Relaxed surfaces of SnNb2ZrH6 (I4/mmm)

Miller indices refer to the conventional cell with roughly a = 3.3 Å, c = 36.2 Å. A slab's termination, or an adsorbate's site, needn't be the most stable one. Unless it was free, the lattice is the bulk crystal's, which may come from another functional.

A (001) slab (12 H, 4 Nb, 2 Sn and 2 Zr atoms), relaxed in r2SCAN:
20
Lattice="3.2937 0 0 0 3.2937 0 0 0 30.385" pbc="T T F"
Sn 0 0 7.307
Nb 1.647 1.647 9.361
H 1.647 0 10.357
H 0 1.647 10.357
Nb 0 0 11.476
H 1.647 0 12.443
H 0 1.647 12.443
H 0 0 13.532
Zr 1.647 1.647 13.821
H 1.647 0 15.193
H 0 1.647 15.193
Zr 0 0 16.564
H 1.647 1.647 16.853
H 1.647 0 17.942
H 0 1.647 17.942
Nb 1.647 1.647 18.909
H 1.647 0 20.028
H 0 1.647 20.028
Nb 0 0 21.024
Sn 1.647 1.647 23.078

A (107) slab (48 H, 16 Nb, 8 Sn and 8 Zr atoms), relaxed in r2SCAN:
80
Lattice="3.2937 0 0 -1.6469 21.5613 0 0 0 25.7198" pbc="T T F"
H 1.647 6.299 7.596
H 1.647 2.858 7.747
H 1.647 19.283 7.785
H 0 16.567 7.96
H 1.647 0.674 8.075
Sn 1.647 9.554 8.126
H 0 3.867 8.156
Nb 0 7.185 8.405
Nb 1.647 4.645 8.726
Nb 1.647 17.482 8.778
Zr 0 20.285 8.814
Zr 0 1.824 8.853
Nb 0 14.825 8.981
Sn 1.647 12.372 9.054
H 0 18.26 9.248
H 0 5.538 9.294
H 1.647 15.663 9.383
H 1.647 21.369 9.416
H 1.647 2.958 9.647
H 1.647 19.145 9.864
H 1.647 1.123 10.431
H 1.647 17.331 10.609
H 1.647 4.703 10.652
Sn 1.647 7.96 10.787
H 0 14.596 10.831
H 0 20.455 10.835
H 0 2.141 10.961
Nb 0 5.556 11.203
Nb 1.647 15.539 11.388
Zr 0 18.427 11.459
Zr 0 0.105 11.587
Nb 1.647 2.948 11.561
Nb 0 12.848 11.601
H 0 16.365 11.953
Sn 1.647 10.478 12.089
H 0 3.869 12.173
H 1.647 13.706 12.166
H 1.647 19.588 12.163
H 1.647 1.239 12.415
H 1.647 17.341 12.582
H 0 20.927 13.138
H 1.647 15.468 13.305
H 0 12.838 13.547
H 1.647 3.001 13.554
Sn 1.647 6.229 13.631
H 0 18.68 13.557
H 0 0.342 13.767
Nb 0 3.86 14.119
Zr 0 16.602 14.132
Nb 1.647 13.759 14.159
Nb 1.647 1.169 14.332
Zr 1.647 19.842 14.261
Nb 0 11.151 14.517
H 0 14.566 14.759
H 0 2.111 14.889
Sn 1.647 8.747 14.933
H 1.647 17.814 14.884
H 1.647 12.004 15.068
H 0 20.937 15.111
H 1.647 15.584 15.289
H 0 19.123 15.856
H 1.647 13.749 16.073
H 1.647 1.044 16.337
H 0 16.9 16.304
H 0 11.169 16.426
H 1.647 20.008 16.472
Nb 0 1.882 16.739
Sn 1.647 4.335 16.666
Zr 0 14.883 16.867
Zr 1.647 17.983 16.905
Nb 0 20.786 16.942
Nb 1.647 12.063 16.994
Nb 0 9.522 17.315
Sn 1.647 7.153 17.594
H 0 12.84 17.563
H 1.647 16.034 17.645
H 0 0.14 17.759
H 0 18.985 17.935
H 1.647 13.849 17.972
H 1.647 10.408 18.124

A (109) slab (60 H, 20 Nb, 10 Sn and 10 Zr atoms), relaxed in r2SCAN:
100
Lattice="3.2937 0 0 -1.6469 23.4879 0 0 0 27.4903" pbc="T T F"
H 1.647 3.829 7.219
H 0 6.43 7.454
Sn 1.647 23.13 7.912
Nb 1.647 2.022 8.086
H 1.647 11.369 8.075
Nb 0 4.528 8.237
H 1.647 9.222 8.157
H 1.647 14.723 8.237
H 0 12.321 8.576
H 0 2.683 8.662
Zr 1.647 7.223 8.655
H 1.647 5.173 8.882
Zr 0 10.236 9.079
Sn 1.647 17.867 9.094
Nb 1.647 13.007 9.248
Nb 0 15.502 9.158
H 0 8.197 9.399
H 0 6.068 9.509
H 1.647 1.331 9.88
H 0 13.805 9.93
H 0 4.135 10.042
H 1.647 11.24 9.996
Nb 0 22.914 10.379
Sn 1.647 20.435 10.49
Nb 0 2.211 10.565
H 1.647 9.34 10.575
H 1.647 7.116 10.701
H 0 0.237 11.053
Zr 1.647 5.037 11.063
H 0 10.285 11.218
H 1.647 12.866 11.179
H 1.647 2.918 11.261
Zr 0 8.194 11.617
Sn 1.647 16.078 11.614
Nb 0 13.665 11.822
H 0 3.788 11.949
H 0 6.075 11.916
Nb 1.647 11.016 11.906
H 0 22.641 12.294
H 0 1.832 12.456
H 1.647 9.224 12.558
H 0 11.876 12.579
Nb 0 20.848 12.995
Nb 1.647 23.48 13.037
H 1.647 7.324 13.076
H 1.647 4.998 13.172
Sn 1.647 18.398 13.23
Zr 1.647 2.858 13.461
H 1.647 21.603 13.615
H 1.647 0.724 13.697
H 0 8.214 13.794
H 1.647 10.824 13.875
Zr 0 6.08 14.03
H 0 3.94 14.318
Sn 1.647 14.028 14.26
H 0 1.615 14.415
Nb 1.647 8.946 14.453
Nb 0 11.578 14.495
H 0 20.551 14.911
H 1.647 23.202 14.932
H 1.647 7.106 15.034
H 0 9.786 15.197
H 1.647 5.151 15.541
H 1.647 2.863 15.575
Nb 1.647 21.411 15.584
Nb 0 18.762 15.669
Zr 1.647 0.744 15.873
Sn 1.647 16.349 15.876
H 0 6.021 16.229
H 1.647 19.56 16.312
H 0 22.141 16.273
Zr 0 3.901 16.428
H 1.647 8.702 16.437
H 0 1.822 16.789
Nb 1.647 6.728 16.925
H 1.647 23.087 16.916
Sn 1.647 11.992 17.001
Nb 0 9.513 17.111
H 1.647 4.803 17.448
H 1.647 21.187 17.494
H 0 7.608 17.611
H 0 18.621 17.56
H 1.647 2.87 17.981
H 1.647 0.741 18.091
Nb 1.647 19.42 18.242
Nb 0 16.924 18.332
Sn 1.647 14.56 18.396
Zr 0 22.19 18.411
H 0 3.765 18.608
Zr 0 1.716 18.835
H 1.647 6.256 18.828
H 0 20.106 18.914
Nb 1.647 4.41 19.253
H 1.647 17.704 19.253
H 1.647 23.205 19.333
Nb 0 6.916 19.404
H 1.647 21.057 19.415
Sn 1.647 9.296 19.578
H 1.647 2.508 20.037
H 0 5.109 20.271

A (105) slab (48 H, 16 Nb, 8 Sn and 8 Zr atoms), relaxed in r2SCAN:
80
Lattice="3.2937 0 0 -1.6469 19.995 0 0 0 26.6283" pbc="T T F"
H 0 2.255 6.889
H 0 19.691 7.388
H 1.647 7.991 7.586
Zr 1.647 3.248 7.793
H 0 4.493 7.981
Nb 0 0.668 8.121
H 1.647 9.877 8.51
Sn 1.647 13.09 8.59
H 1.647 1.524 8.676
H 1.647 6.205 8.759
Nb 0 18.278 8.826
H 0 7.295 8.864
Nb 0 10.772 9.203
H 1.647 19.096 9.165
Nb 1.647 8.113 9.35
Sn 1.647 15.929 9.291
H 1.647 4.091 9.621
Zr 0 5.39 9.931
H 0 9.022 9.924
H 0 1.036 9.953
Zr 1.647 2.237 10.634
H 1.647 6.64 10.582
H 0 18.384 10.702
H 0 3.541 11.058
Nb 1.647 19.404 11.105
Sn 1.647 11.952 11.382
H 1.647 0.309 11.495
H 1.647 8.598 11.468
H 1.647 5.04 11.744
Nb 0 9.564 11.754
Nb 0 16.81 11.786
H 0 1.341 11.926
H 0 6.02 12.058
H 1.647 17.755 12.192
Nb 1.647 6.903 12.452
Sn 1.647 14.552 12.459
H 1.647 2.892 12.604
H 0 7.934 12.926
Zr 0 4.139 13.034
H 1.647 19.662 12.998
Zr 1.647 0.935 13.595
H 1.647 5.407 13.63
H 0 17.136 13.702
H 0 2.182 14.024
Sn 1.647 10.517 14.169
Nb 1.647 18.167 14.177
H 1.647 7.314 14.436
H 0 19.05 14.571
H 1.647 3.734 14.702
Nb 0 8.259 14.842
H 0 0.034 14.884
Nb 0 15.506 14.875
H 0 4.765 15.134
Sn 1.647 13.117 15.247
H 1.647 16.471 15.16
Nb 1.647 5.665 15.523
H 1.647 1.533 15.57
H 0 6.685 15.926
Zr 0 2.837 15.994
H 1.647 18.43 16.046
H 1.647 4.039 16.676
H 0 16.047 16.704
Zr 0 19.68 16.697
H 0 0.984 17.007
Sn 1.647 9.141 17.337
Nb 1.647 16.956 17.279
Nb 0 14.297 17.425
H 1.647 5.973 17.464
Nb 0 6.791 17.803
H 0 17.774 17.765
H 1.647 18.864 17.87
H 0 3.551 17.952
Sn 1.647 11.979 18.039
H 1.647 15.193 18.118
Nb 1.647 4.407 18.507
H 1.647 0.581 18.647
Zr 0 1.827 18.836
H 1.647 17.078 19.043
H 0 5.378 19.24
H 1.647 2.82 19.739
